Relaxed crystal structures

Cd5Te4Se (I-4), relaxed in r2SCAN+rVV10:
{"group": "I-4", "cell": {"a": 10.166, "c": 6.434}, "sites": [["Te", "8g", 0.1004, 0.2964, 0.5003], ["Se", "2a", 0, 0, 0], ["Cd", "2c", 0, 0.5, 0.25], ["Cd", "8g", 0.0956, 0.8076, 0.7646]]}
